Relaxed structures: Cmcm V2B3(111) on P63/mmc Pr(0001)

4 cells of V2B3(111) on 13 of Pr(0001), with [11-2] along [5-4-10]; the film is strained by +2.8% and −2.6% in the plane and +0.2% along its normal. The learned potential PET-MAD placed the film on the substrate, for up to three pairs of terminations. DFT then relaxed up to 6 Å on each side of the interface, with the rest of the substrate held and the rest of the film rigid, and the same atoms of each slab alone.

The interface (120 B, 52 Pr and 80 V atoms), relaxed in r2SCAN+rVV10:
252
Lattice="-1.8636 9.6834 0 -14.9086 -6.4556 0 0 0 34.56" pbc="T T F"
Pr -14.904 -4.31 6.947
Pr -11.176 -4.309 6.947
Pr -13.04 -1.082 6.947
Pr -9.313 -1.082 6.947
Pr -5.586 -1.082 6.947
Pr -14.904 2.146 6.947
Pr -11.176 2.146 6.947
Pr -7.449 2.146 6.947
Pr -3.722 2.146 6.947
Pr -9.313 5.374 6.947
Pr -5.586 5.374 6.947
Pr -1.859 5.374 6.947
Pr -3.722 8.602 6.947
Pr -13.036 -3.237 9.733
Pr -9.308 -3.237 9.733
Pr -14.899 -0.009 9.733
Pr -11.172 -0.009 9.733
Pr -7.445 -0.009 9.733
Pr -3.718 -0.009 9.733
Pr -16.763 3.219 9.733
Pr -13.036 3.219 9.733
Pr -9.308 3.219 9.733
Pr -5.581 3.219 9.733
Pr -1.854 3.219 9.733
Pr -7.445 6.447 9.733
Pr -3.718 6.447 9.733
Pr -14.643 1.914 12.531
Pr -7.349 1.969 12.544
Pr -11.01 2 12.604
Pr -3.531 2.095 12.595
Pr -3.612 8.491 12.619
Pr -9.016 -1.21 12.737
Pr -12.886 -1.15 12.718
Pr -5.188 -1.176 12.827
Pr -14.742 -4.278 12.906
Pr -1.849 5.294 12.943
Pr -11.102 -4.339 13.01
Pr -5.487 5.036 13.029
Pr -9.166 5.205 13.129
Pr -16.132 2.594 15.347
Pr -9.209 2.142 15.433
Pr -5.594 1.607 15.484
Pr -12.788 2.676 15.491
Pr -2.073 1.007 15.573
Pr -6.97 -1.748 15.898
Pr -11.057 -1.023 15.89
Pr -4.705 7.159 15.886
Pr -14.92 -0.426 15.976
Pr -13.566 -3.499 16.667
Pr -3.134 4.042 16.701
Pr -7.217 4.792 16.699
Pr -11.275 5.552 16.705
B -11.674 0.714 17.843
B -15.849 1.452 17.849
B -3.249 -0.881 17.881
B -7.449 -0.063 17.86
V -5.213 0.096 17.985
V -9.43 0.925 17.985
V -13.649 1.711 18.007
V -2.902 8.976 18.001
B -0.761 1.487 18.122
B -4.96 2.324 18.14
B -9.141 3.143 18.112
B -13.325 3.938 18.082
V -2.942 1.26 18.209
V -7.12 2.065 18.168
V -11.301 2.855 18.164
V -15.502 3.628 18.169
B -11.037 -2.297 18.448
B -15.228 -1.511 18.486
B -4.54 5.795 18.451
B -8.722 6.599 18.452
B -10.791 -0.602 18.641
B -6.597 -1.397 18.653
V -12.992 -0.956 18.749
B -14.977 0.174 18.67
V -2.283 6.326 18.746
B -4.267 7.474 18.663
V -8.801 -1.731 18.75
V -6.48 7.154 18.762
B -14.485 -4.323 19.209
B -3.782 2.975 19.229
B -7.966 3.778 19.221
B -12.155 4.57 19.212
B -10.085 -3.419 19.393
B -14.269 -2.635 19.392
B -3.58 4.664 19.402
B -7.768 5.471 19.399
V -12.26 -3.898 19.482
V -1.551 3.36 19.469
V -5.753 4.183 19.486
V -9.939 4.985 19.489
B -5.451 -0.787 19.939
B -9.645 0.011 19.929
B -13.833 0.8 19.938
B -3.12 8.076 19.945
V -3.222 -0.526 20.025
V -7.414 0.287 20.013
V -11.611 1.082 20.01
V -15.803 1.885 20.013
V -0.921 0.658 20.204
V -5.117 1.477 20.206
V -9.305 2.279 20.189
V -13.493 3.078 20.184
B -13.65 -5.534 20.262
B -2.945 1.748 20.287
B -7.135 2.554 20.275
B -11.325 3.353 20.268
B -8.974 -2.905 20.64
B -13.164 -2.111 20.642
B -2.454 5.162 20.639
B -6.649 5.975 20.644
V -6.765 -2.471 20.742
V -10.952 -1.673 20.741
V -15.144 -0.872 20.746
V -4.437 6.402 20.741
B -8.743 -1.211 20.864
B -12.931 -0.418 20.865
B -2.22 6.851 20.867
B -6.417 7.667 20.871
B -12.492 -4.952 21.411
B -1.775 2.319 21.417
B -5.972 3.13 21.417
B -10.164 3.932 21.413
V -14.478 -3.694 21.508
V -3.764 3.576 21.511
V -7.96 4.383 21.512
V -12.15 5.186 21.512
B -12.264 -3.255 21.6
B -1.551 4.013 21.598
B -5.748 4.824 21.602
B -9.94 5.629 21.602
B -3.403 -1.422 22.043
B -7.595 -0.616 22.037
B -11.786 0.187 22.035
B -15.978 0.994 22.037
V -5.396 -0.365 22.107
V -9.589 0.44 22.103
V -13.78 1.242 22.105
V -3.064 8.506 22.107
V -3.107 0.837 22.3
V -7.303 1.645 22.296
V -11.494 2.448 22.292
V -15.686 3.252 22.294
B -0.916 1.08 22.363
B -5.113 1.891 22.366
B -9.305 2.696 22.361
B -13.496 3.498 22.358
B -11.138 -2.73 22.773
B -15.331 -1.924 22.773
B -4.616 5.339 22.773
B -8.809 6.146 22.773
V -8.928 -2.289 22.869
V -13.121 -1.482 22.869
V -2.406 5.781 22.869
V -6.599 6.588 22.869
B -6.716 -1.847 22.97
B -10.909 -1.04 22.97
B -15.102 -0.233 22.97
B -4.387 7.029 22.97
B -14.68 -4.771 23.506
B -3.964 2.492 23.506
B -8.157 3.299 23.506
B -12.35 4.106 23.506
V -12.463 -4.324 23.603
V -1.747 2.939 23.603
V -5.94 3.746 23.603
V -10.133 4.553 23.603
B -10.256 -3.888 23.702
B -14.449 -3.081 23.702
B -3.734 4.181 23.702
B -7.927 4.988 23.702
B -5.575 -1.252 24.133
B -9.768 -0.445 24.133
B -13.961 0.362 24.133
B -3.245 7.625 24.133
V -3.379 -1.001 24.209
V -7.572 -0.194 24.209
V -11.765 0.613 24.209
V -15.959 1.42 24.209
V -1.1 0.203 24.401
V -5.294 1.01 24.401
V -9.486 1.817 24.401
V -13.68 2.624 24.401
B -3.103 1.267 24.457
B -7.296 2.073 24.457
B -11.489 2.881 24.457
B -15.682 3.687 24.457
B -9.125 -3.358 24.863
V -6.913 -2.926 24.931
B -13.318 -2.551 24.863
V -11.106 -2.12 24.931
V -15.299 -1.313 24.931
B -2.603 4.712 24.863
B -6.796 5.519 24.863
V -4.583 5.95 24.931
B -8.889 -1.665 25.081
B -13.082 -0.858 25.081
B -2.366 6.405 25.081
B -6.559 7.211 25.081
B -12.659 -5.407 25.605
B -1.944 1.856 25.605
B -6.137 2.663 25.605
B -10.33 3.47 25.605
V -14.65 -4.151 25.662
V -3.935 3.111 25.662
V -8.128 3.918 25.662
V -12.321 4.725 25.662
B -12.414 -3.705 25.808
B -1.699 3.558 25.808
B -5.891 4.365 25.808
B -10.085 5.172 25.808
V -5.592 -0.839 26.256
V -9.785 -0.032 26.256
V -13.979 0.775 26.256
V -3.263 8.038 26.256
B -7.777 -1.074 26.367
B -11.97 -0.267 26.367
V -3.319 0.423 26.449
B -16.163 0.54 26.367
V -7.512 1.23 26.449
V -11.705 2.037 26.449
V -15.898 2.844 26.449
B -5.448 7.803 26.367
B -1.133 0.601 26.677
B -5.326 1.408 26.677
B -9.519 2.215 26.677
B -13.712 3.022 26.677
V -9.134 -2.796 26.951
V -13.327 -1.99 26.951
V -2.612 5.273 26.951
V -6.804 6.08 26.951
B -6.852 -2.301 27.134
B -11.045 -1.494 27.134
B -15.239 -0.687 27.134
B -4.523 6.576 27.134
B -11.338 -3.136 27.187
B -15.531 -2.329 27.187
B -4.815 4.934 27.187
B -9.008 5.741 27.187
V -12.698 -4.757 27.643
V -1.982 2.506 27.643
V -6.175 3.313 27.643
V -10.368 4.12 27.643
B -14.846 -5.188 27.683
B -4.131 2.075 27.683
B -8.324 2.882 27.683
B -12.517 3.689 27.683
B -10.39 -4.377 27.882
B -14.583 -3.57 27.882
B -3.867 3.692 27.882
B -8.06 4.499 27.882

The strained slab of Cmcm V2B3(111) alone (120 B and 80 V atoms), relaxed in r2SCAN+rVV10:
200
Lattice="-1.8636 9.6834 0 -14.9086 -6.4556 0 0 0 23.04" pbc="T T F"
B -3.208 -0.865 6.508
B -7.402 -0.058 6.508
B -11.595 0.749 6.508
B -15.788 1.556 6.508
V -5.149 0.143 6.632
V -9.342 0.95 6.632
V -13.535 1.757 6.632
V -2.82 9.02 6.632
V -2.844 1.267 6.816
B -0.702 1.489 6.799
V -7.037 2.074 6.816
B -4.895 2.296 6.799
V -11.23 2.881 6.816
B -9.088 3.103 6.799
V -15.423 3.687 6.816
B -13.281 3.91 6.799
B -10.99 -2.228 7.248
B -15.183 -1.421 7.248
B -6.511 -1.392 7.22
B -10.704 -0.585 7.22
B -14.897 0.222 7.22
B -4.468 5.841 7.248
B -8.661 6.648 7.248
B -4.182 7.484 7.22
V -8.716 -1.716 7.421
V -12.91 -0.909 7.421
V -2.194 6.354 7.421
V -6.387 7.161 7.421
B -14.412 -4.271 7.805
B -3.696 2.992 7.805
B -7.89 3.798 7.805
B -12.083 4.605 7.805
B -10.013 -3.4 7.977
B -14.206 -2.593 7.977
B -3.49 4.669 7.977
B -7.683 5.476 7.977
V -12.213 -3.842 8.091
V -1.498 3.42 8.091
V -5.691 4.227 8.091
V -9.884 5.034 8.091
B -5.378 -0.771 8.579
B -9.572 0.037 8.579
B -13.764 0.843 8.579
B -3.049 8.106 8.579
V -3.155 -0.497 8.673
V -7.348 0.31 8.673
V -11.541 1.117 8.673
V -15.734 1.924 8.673
V -0.862 0.68 8.847
V -5.055 1.487 8.847
V -9.248 2.294 8.847
V -13.441 3.101 8.847
B -13.592 -5.489 8.909
B -2.877 1.773 8.909
B -7.07 2.58 8.909
B -11.263 3.387 8.909
B -8.92 -2.872 9.281
B -13.113 -2.065 9.281
B -2.398 5.198 9.281
B -6.591 6.005 9.281
V -6.689 -2.421 9.44
V -10.882 -1.614 9.44
V -15.076 -0.807 9.44
V -4.36 6.456 9.44
B -8.676 -1.182 9.528
B -12.869 -0.375 9.528
B -2.154 6.888 9.528
B -6.347 7.695 9.528
B -12.426 -4.91 10.049
B -1.711 2.353 10.049
B -5.904 3.16 10.049
B -10.097 3.967 10.049
V -14.412 -3.666 10.151
B -12.2 -3.216 10.233
V -3.696 3.597 10.151
B -1.485 4.047 10.233
V -7.889 4.404 10.151
B -5.678 4.854 10.233
V -12.082 5.211 10.151
B -9.871 5.661 10.233
B -3.337 -1.388 10.695
B -7.53 -0.581 10.695
B -11.723 0.226 10.695
B -15.916 1.033 10.695
V -5.324 -0.332 10.762
V -9.517 0.475 10.762
V -13.71 1.282 10.762
V -2.994 8.544 10.762
V -3.044 0.868 10.942
V -7.237 1.675 10.942
V -11.43 2.482 10.942
V -15.623 3.289 10.942
B -0.857 1.119 11.012
B -5.05 1.926 11.012
B -9.243 2.733 11.012
B -13.436 3.54 11.012
B -11.075 -2.697 11.423
B -15.268 -1.89 11.423
B -4.553 5.372 11.423
B -8.746 6.179 11.423
V -8.865 -2.255 11.519
V -13.058 -1.448 11.519
V -2.343 5.814 11.519
V -6.536 6.621 11.519
B -6.653 -1.814 11.621
B -10.846 -1.007 11.621
B -15.039 -0.2 11.621
B -4.324 7.063 11.621
B -14.617 -4.737 12.157
B -3.901 2.525 12.157
B -8.094 3.332 12.157
B -12.287 4.139 12.157
V -12.399 -4.29 12.254
V -1.684 2.972 12.254
V -5.877 3.779 12.254
V -10.07 4.586 12.254
B -10.193 -3.855 12.352
B -14.386 -3.048 12.352
B -3.671 4.215 12.352
B -7.864 5.022 12.352
B -5.512 -1.218 12.783
B -9.705 -0.411 12.783
B -13.898 0.396 12.783
B -3.182 7.658 12.783
V -3.316 -0.967 12.86
V -7.509 -0.16 12.86
V -11.702 0.647 12.86
V -15.896 1.454 12.86
V -1.037 0.236 13.052
V -5.23 1.043 13.052
B -3.04 1.3 13.107
V -9.423 1.85 13.052
B -7.233 2.107 13.107
V -13.617 2.657 13.052
B -11.426 2.914 13.107
B -15.619 3.721 13.107
B -9.062 -3.325 13.514
B -13.255 -2.518 13.514
B -2.54 4.745 13.514
B -6.733 5.552 13.514
V -6.85 -2.893 13.581
V -11.043 -2.086 13.581
V -15.236 -1.279 13.581
V -4.52 5.983 13.581
B -8.826 -1.632 13.732
B -13.019 -0.825 13.732
B -2.303 6.438 13.732
B -6.496 7.245 13.732
B -12.596 -5.373 14.256
V -14.587 -4.118 14.313
B -1.88 1.889 14.256
B -6.074 2.696 14.256
V -3.872 3.145 14.313
B -10.267 3.503 14.256
V -8.065 3.952 14.313
V -12.258 4.759 14.313
B -12.351 -3.671 14.459
B -1.635 3.591 14.459
B -5.828 4.398 14.459
B -10.021 5.205 14.459
V -5.529 -0.805 14.906
V -9.722 0.001 14.906
V -13.915 0.808 14.906
V -3.2 8.071 14.906
B -7.714 -1.041 15.018
B -11.907 -0.233 15.018
B -16.1 0.573 15.018
B -5.385 7.836 15.018
V -3.256 0.456 15.099
V -7.449 1.263 15.099
V -11.642 2.07 15.099
V -15.835 2.877 15.099
B -1.07 0.635 15.328
B -5.263 1.442 15.328
B -9.456 2.249 15.328
B -13.649 3.056 15.328
V -9.071 -2.763 15.602
V -13.264 -1.956 15.602
V -2.548 5.306 15.602
V -6.741 6.113 15.602
B -11.275 -3.102 15.837
B -15.467 -2.295 15.837
B -6.789 -2.267 15.784
B -10.982 -1.46 15.784
B -15.175 -0.653 15.784
B -4.752 4.967 15.837
B -8.945 5.774 15.837
B -4.46 6.609 15.784
B -14.783 -5.154 16.334
V -12.634 -4.723 16.294
B -4.067 2.108 16.334
V -1.919 2.539 16.294
B -8.261 2.915 16.334
V -6.112 3.346 16.294
B -12.454 3.722 16.334
V -10.305 4.153 16.294
B -10.327 -4.344 16.532
B -14.52 -3.537 16.532
B -3.804 3.726 16.532
B -7.997 4.533 16.532

The interface (120 B, 52 Pr and 80 V atoms), relaxed in r2SCAN+rVV10:
252
Lattice="-1.8636 9.6834 0 -14.9086 -6.4556 0 0 0 33.6" pbc="T T F"
Pr -14.904 -4.31 6.531
Pr -11.176 -4.309 6.531
Pr -13.04 -1.082 6.531
Pr -9.313 -1.082 6.531
Pr -5.586 -1.082 6.531
Pr -14.904 2.146 6.531
Pr -11.176 2.146 6.531
Pr -7.449 2.146 6.531
Pr -3.722 2.146 6.531
Pr -9.313 5.374 6.531
Pr -5.586 5.374 6.531
Pr -1.859 5.374 6.531
Pr -3.722 8.602 6.531
Pr -13.036 -3.237 9.317
Pr -9.308 -3.237 9.317
Pr -14.899 -0.009 9.317
Pr -11.172 -0.009 9.317
Pr -7.445 -0.009 9.317
Pr -3.718 -0.009 9.317
Pr -16.763 3.219 9.317
Pr -13.036 3.219 9.317
Pr -9.308 3.219 9.317
Pr -5.581 3.219 9.317
Pr -1.854 3.219 9.317
Pr -7.445 6.447 9.317
Pr -3.718 6.447 9.317
Pr -9.413 -1.174 12.059
Pr -5.48 -1.229 12.073
Pr -13.441 -1.225 12.206
Pr -2.281 4.964 12.232
Pr -3.503 8.411 12.202
Pr -5.787 5.127 12.31
Pr -11.155 -4.242 12.362
Pr -14.781 2.375 12.421
Pr -9.408 5.285 12.415
Pr -14.967 -4.443 12.479
Pr -3.612 1.755 12.633
Pr -11.173 2.155 12.564
Pr -7.4 1.984 12.652
Pr -7.439 -1.375 14.849
Pr -11.597 -0.732 14.871
Pr -15.862 0.229 14.875
Pr -5.248 7.54 14.885
Pr -12.831 -4.106 15.41
Pr -4.202 4.384 15.559
Pr -11.257 5.47 15.64
Pr -1.038 3.44 15.744
Pr -7.74 5.074 15.667
Pr -0.844 -0.029 16.096
Pr -5.098 0.867 16.121
Pr -9.282 1.639 16.111
Pr -13.302 2.314 16.122
B -7.302 -2.503 17.333
B -11.486 -1.703 17.366
B -15.695 -0.84 17.399
B -4.992 6.401 17.358
B -7.068 -0.809 17.51
B -11.259 -0.011 17.484
B -15.454 0.826 17.515
B -4.75 8.082 17.528
V -5.094 -2.026 17.62
V -9.275 -1.247 17.6
V -13.477 -0.481 17.585
V -2.758 6.814 17.606
B -13.072 -5.428 17.929
B -2.339 1.873 17.918
B -6.566 2.718 17.909
B -10.773 3.492 17.923
V -15.032 -4.345 18.189
B -10.578 -2.943 18.17
B -14.818 -2.111 18.223
V -4.316 2.946 18.185
V -8.544 3.765 18.209
V -12.729 4.542 18.183
B -4.091 5.174 18.237
B -8.258 5.981 18.245
V -12.806 -3.162 18.295
V -2.108 4.13 18.349
V -6.271 4.918 18.342
V -10.439 5.712 18.36
B -5.894 -0.244 18.628
B -10.088 0.544 18.62
B -14.266 1.341 18.633
B -3.56 8.619 18.632
B -1.467 0.615 18.843
B -5.675 1.442 18.826
B -9.87 2.231 18.831
B -14.043 3.021 18.84
V -3.654 0.154 18.885
V -7.853 0.965 18.883
V -12.04 1.76 18.904
V -16.23 2.563 18.894
B -9.469 -2.314 19.478
B -13.664 -1.515 19.473
B -2.954 5.769 19.494
B -7.136 6.576 19.494
V -7.239 -1.855 19.584
V -11.431 -1.052 19.579
V -15.625 -0.246 19.591
V -4.915 7.022 19.587
B -5.042 -1.411 19.681
B -9.234 -0.618 19.669
B -13.421 0.178 19.669
B -2.71 7.457 19.677
B -0.345 1.177 20.106
B -4.543 1.992 20.093
B -8.742 2.792 20.099
B -12.926 3.594 20.103
V -13.046 -5.022 20.166
V -2.328 2.249 20.17
V -6.528 3.06 20.168
V -10.728 3.862 20.177
V -10.775 -3.8 20.348
B -8.587 -3.533 20.447
V -14.973 -2.991 20.356
B -12.776 -2.74 20.42
V -4.256 4.274 20.358
B -2.067 4.535 20.447
V -8.44 5.079 20.357
B -6.256 5.346 20.448
B -3.889 -0.906 20.834
B -8.083 -0.105 20.829
B -12.274 0.693 20.832
B -1.559 7.962 20.836
V -1.671 -0.484 20.928
V -5.866 0.326 20.928
V -10.057 1.125 20.929
V -14.249 1.93 20.931
B -3.655 0.782 21.033
B -7.848 1.584 21.032
B -12.039 2.384 21.037
B -16.23 3.195 21.035
B -7.434 -2.945 21.6
B -11.628 -2.145 21.592
B -15.819 -1.335 21.601
B -5.104 5.932 21.6
V -9.422 -1.691 21.695
V -13.613 -0.893 21.691
V -2.899 6.375 21.694
V -7.093 7.187 21.698
B -7.206 -1.261 21.787
B -11.397 -0.461 21.785
B -15.589 0.349 21.79
B -4.875 7.616 21.789
B -2.511 1.382 22.201
B -6.704 2.188 22.199
B -10.896 2.994 22.203
B -15.088 3.801 22.201
V -0.312 1.622 22.27
V -4.506 2.43 22.267
V -8.7 3.236 22.269
V -12.894 4.043 22.27
V -12.942 -3.62 22.468
B -10.749 -3.381 22.536
B -14.942 -2.574 22.536
V -2.227 3.643 22.468
V -6.42 4.45 22.468
B -4.227 4.689 22.536
V -10.613 5.256 22.468
B -8.42 5.496 22.536
B -6.066 -0.737 22.935
B -10.259 0.07 22.935
B -14.452 0.876 22.935
B -3.736 8.139 22.935
V -3.853 -0.303 23.023
V -8.046 0.504 23.023
V -12.239 1.311 23.023
V -16.432 2.118 23.023
B -1.645 0.146 23.131
B -5.839 0.954 23.131
B -10.032 1.76 23.131
B -14.225 2.567 23.131
B -9.611 -2.775 23.7
B -13.804 -1.968 23.7
B -3.089 5.295 23.7
B -7.282 6.102 23.7
V -7.395 -2.332 23.798
V -11.588 -1.525 23.798
V -15.781 -0.718 23.798
V -5.066 6.545 23.798
B -5.193 -1.896 23.892
B -9.386 -1.089 23.892
B -13.579 -0.282 23.892
B -2.864 6.981 23.892
B -0.499 0.737 24.296
B -4.691 1.544 24.296
B -8.885 2.351 24.296
B -13.078 3.158 24.296
V -13.211 -5.454 24.379
V -2.496 1.808 24.379
V -6.689 2.615 24.379
V -10.882 3.422 24.379
V -10.932 -4.261 24.544
V -15.126 -3.455 24.544
V -4.41 3.808 24.544
V -8.603 4.615 24.544
B -12.921 -3.18 24.638
B -2.205 4.083 24.638
B -6.398 4.89 24.638
B -10.591 5.697 24.638
B -4.037 -1.386 25.034
B -8.23 -0.579 25.034
B -12.423 0.228 25.034
B -1.708 7.491 25.034
V -6.037 -0.129 25.084
V -10.23 0.678 25.084
V -14.423 1.485 25.084
V -3.707 8.748 25.084
B -3.804 0.32 25.229
B -7.997 1.127 25.229
B -12.19 1.934 25.229
B -16.383 2.741 25.229
B -11.805 -2.622 25.91
V -9.617 -2.134 25.853
V -13.81 -1.327 25.853
B -1.09 4.641 25.91
B -5.283 5.448 25.91
V -3.094 5.936 25.853
B -9.476 6.255 25.91
V -7.287 6.743 25.853
B -7.413 -1.75 26.138
B -11.606 -0.944 26.138
B -15.799 -0.137 26.138
B -5.083 7.126 26.138
V -0.496 1.164 26.416
V -4.689 1.971 26.416
V -8.882 2.778 26.416
V -13.075 3.585 26.416
B -2.684 0.908 26.533
B -6.878 1.715 26.533
B -11.071 2.522 26.533
B -15.264 3.329 26.533
V -13.151 -4.095 26.567
V -2.435 3.168 26.567
V -6.628 3.975 26.567
V -10.821 4.782 26.567
B -10.912 -3.893 26.704
B -15.105 -3.086 26.704
B -4.389 4.177 26.704
B -8.582 4.984 26.704
B -6.206 -1.16 27.129
V -4.07 -0.734 27.064
B -10.399 -0.353 27.129
V -8.263 0.073 27.064
B -14.592 0.454 27.129
V -12.456 0.88 27.064
B -3.877 7.717 27.129
V -1.74 8.143 27.064
B -1.771 -0.347 27.295
B -5.964 0.46 27.295
B -10.157 1.266 27.295
B -14.35 2.073 27.295

The strained slab of Cmcm V2B3(111) alone (120 B and 80 V atoms), relaxed in r2SCAN+rVV10:
200
Lattice="-1.8636 9.6834 0 -14.9086 -6.4556 0 0 0 23.04" pbc="T T F"
B -7.393 -2.407 6.572
B -11.586 -1.6 6.572
B -15.779 -0.793 6.572
B -5.064 6.47 6.572
B -7.154 -0.788 6.724
B -11.347 0.019 6.724
B -15.54 0.826 6.724
B -4.824 8.089 6.724
V -5.112 -2.004 6.803
V -9.305 -1.197 6.803
V -13.498 -0.39 6.803
V -2.783 6.872 6.803
B -13.173 -5.295 7.179
B -2.458 1.967 7.179
B -6.651 2.774 7.179
B -10.844 3.581 7.179
V -15.121 -4.296 7.298
B -10.671 -2.87 7.297
B -14.864 -2.063 7.297
V -4.405 2.966 7.298
V -8.598 3.773 7.298
V -12.792 4.58 7.298
B -4.149 5.2 7.297
B -8.342 6.007 7.297
V -12.868 -3.103 7.459
V -2.153 4.159 7.459
V -6.346 4.966 7.459
V -10.539 5.773 7.459
B -5.947 -0.176 7.695
B -10.14 0.631 7.695
B -14.333 1.438 7.695
B -3.617 8.7 7.695
V -3.745 0.214 7.998
B -1.553 0.684 7.952
V -7.939 1.021 7.998
B -5.746 1.49 7.952
V -12.132 1.828 7.998
B -9.939 2.298 7.952
V -16.325 2.635 7.998
B -14.132 3.104 7.952
B -9.551 -2.264 8.637
B -13.744 -1.457 8.637
B -3.028 5.805 8.637
B -7.221 6.612 8.637
V -7.32 -1.813 8.786
B -5.127 -1.359 8.83
V -11.513 -1.006 8.786
B -9.32 -0.552 8.83
V -15.706 -0.2 8.786
B -13.513 0.255 8.83
V -4.991 7.063 8.786
B -2.798 7.518 8.83
B -0.428 1.244 9.24
B -4.621 2.051 9.24
B -8.814 2.858 9.24
B -13.008 3.665 9.24
V -13.123 -4.939 9.339
V -2.407 2.323 9.339
V -6.6 3.13 9.339
V -10.793 3.937 9.339
V -10.846 -3.746 9.503
V -15.04 -2.939 9.503
V -4.324 4.323 9.503
V -8.517 5.13 9.503
B -8.655 -3.477 9.593
B -12.848 -2.67 9.593
B -2.132 4.593 9.593
B -6.325 5.4 9.593
B -3.959 -0.848 9.974
B -8.152 -0.041 9.974
B -12.345 0.766 9.974
B -1.629 8.029 9.974
V -1.748 -0.415 10.069
V -5.941 0.391 10.069
V -10.134 1.198 10.069
V -14.327 2.005 10.069
B -3.73 0.839 10.174
B -7.923 1.646 10.174
B -12.116 2.453 10.174
B -16.309 3.26 10.174
B -7.506 -2.888 10.756
B -11.699 -2.081 10.756
V -9.491 -1.634 10.843
B -15.893 -1.274 10.756
V -13.684 -0.827 10.843
B -5.177 5.989 10.756
V -2.968 6.436 10.843
V -7.161 7.243 10.843
B -7.28 -1.2 10.945
B -11.473 -0.393 10.945
B -15.666 0.414 10.945
B -4.95 7.677 10.945
B -2.589 1.44 11.354
V -0.387 1.687 11.422
B -6.782 2.248 11.354
V -4.58 2.494 11.422
B -10.975 3.054 11.354
V -8.773 3.301 11.422
B -15.168 3.861 11.354
V -12.966 4.107 11.422
V -13.018 -3.559 11.62
V -2.302 3.703 11.62
V -6.495 4.51 11.62
V -10.688 5.317 11.62
B -10.825 -3.32 11.688
B -15.018 -2.513 11.688
B -4.302 4.749 11.688
B -8.495 5.556 11.688
B -6.142 -0.677 12.088
B -10.335 0.13 12.088
B -14.528 0.937 12.088
B -3.812 8.2 12.088
V -3.928 -0.242 12.175
V -8.121 0.565 12.175
V -12.314 1.371 12.175
V -16.507 2.179 12.175
B -1.721 0.207 12.284
B -5.914 1.014 12.284
B -10.107 1.821 12.284
B -14.3 2.628 12.284
B -9.687 -2.714 12.852
B -13.88 -1.907 12.852
B -3.164 5.356 12.852
B -7.357 6.162 12.852
V -7.471 -2.271 12.95
B -5.269 -1.835 13.044
V -11.664 -1.464 12.95
B -9.462 -1.028 13.044
V -15.857 -0.657 12.95
B -13.655 -0.221 13.044
V -5.141 6.605 12.95
B -2.939 7.041 13.044
B -0.574 0.798 13.448
B -4.767 1.605 13.448
B -8.96 2.412 13.448
B -13.153 3.219 13.448
V -13.287 -5.394 13.531
V -2.571 1.869 13.531
V -6.765 2.676 13.531
V -10.958 3.483 13.531
V -11.008 -4.201 13.696
V -15.201 -3.394 13.696
V -4.486 3.869 13.696
V -8.679 4.676 13.696
B -12.996 -3.119 13.79
B -2.281 4.143 13.79
B -6.474 4.95 13.79
B -10.667 5.757 13.79
B -4.113 -1.325 14.186
B -8.306 -0.518 14.186
V -6.113 -0.068 14.236
B -12.499 0.289 14.186
V -10.306 0.739 14.236
V -14.499 1.546 14.236
B -1.783 7.551 14.186
V -3.783 8.809 14.236
B -3.88 0.381 14.382
B -8.073 1.187 14.382
B -12.266 1.994 14.382
B -16.459 2.801 14.382
V -9.692 -2.073 15.005
V -13.885 -1.266 15.005
V -3.17 5.996 15.005
V -7.363 6.803 15.005
B -11.881 -2.561 15.062
B -1.165 4.702 15.062
B -5.358 5.508 15.062
B -9.551 6.316 15.062
B -7.488 -1.69 15.29
B -11.681 -0.883 15.29
B -15.874 -0.076 15.29
B -5.159 7.187 15.29
V -0.571 1.224 15.569
V -4.764 2.031 15.569
V -8.957 2.838 15.569
V -13.15 3.645 15.569
V -13.227 -4.034 15.72
B -2.76 0.969 15.685
B -6.953 1.776 15.685
B -11.146 2.583 15.685
V -2.511 3.228 15.72
B -15.339 3.389 15.685
V -6.704 4.035 15.72
V -10.897 4.842 15.72
B -10.987 -3.832 15.856
B -15.18 -3.025 15.856
B -4.465 4.237 15.856
B -8.658 5.044 15.856
V -4.146 -0.673 16.216
V -8.339 0.134 16.216
V -12.532 0.941 16.216
V -1.816 8.203 16.216
B -6.282 -1.099 16.282
B -10.475 -0.292 16.282
B -14.668 0.515 16.282
B -3.952 7.777 16.282
B -1.847 -0.287 16.447
B -6.04 0.52 16.447
B -10.233 1.327 16.447
B -14.426 2.134 16.447
